Relaxed crystal structures

Pt2CdZn (I4/mmm), relaxed in r2SCAN:
{"group": "I4/mmm", "cell": {"a": 4.112, "c": 7.409}, "sites": [["Zn", "2a", 0, 0, 0], ["Cd", "2b", 0, 0, 0.5], ["Pt", "4d", 0, 0.5, 0.25]]}

NiPtZn2 (P4/mmm), relaxed in r2SCAN:
{"group": "P4/mmm", "cell": {"a": 3.866, "c": 3.473}, "sites": [["Ni", "1a", 0, 0, 0], ["Pt", "1c", 0.5, 0.5, 0], ["Zn", "2e", 0, 0.5, 0.5]]}

Pd2CdZn (P4/mmm), relaxed in PBEsol:
{"group": "P4/mmm", "cell": {"a": 2.926, "c": 7.04}, "sites": [["Zn", "1a", 0, 0, 0], ["Cd", "1b", 0, 0, 0.5], ["Pd", "2h", 0.5, 0.5, 0.224]]}

NiPdZn2 (I4/mmm), relaxed in PBEsol:
{"group": "I4/mmm", "cell": {"a": 3.891, "c": 6.691}, "sites": [["Ni", "2a", 0, 0, 0], ["Pd", "2b", 0, 0, 0.5], ["Zn", "4d", 0, 0.5, 0.25]]}
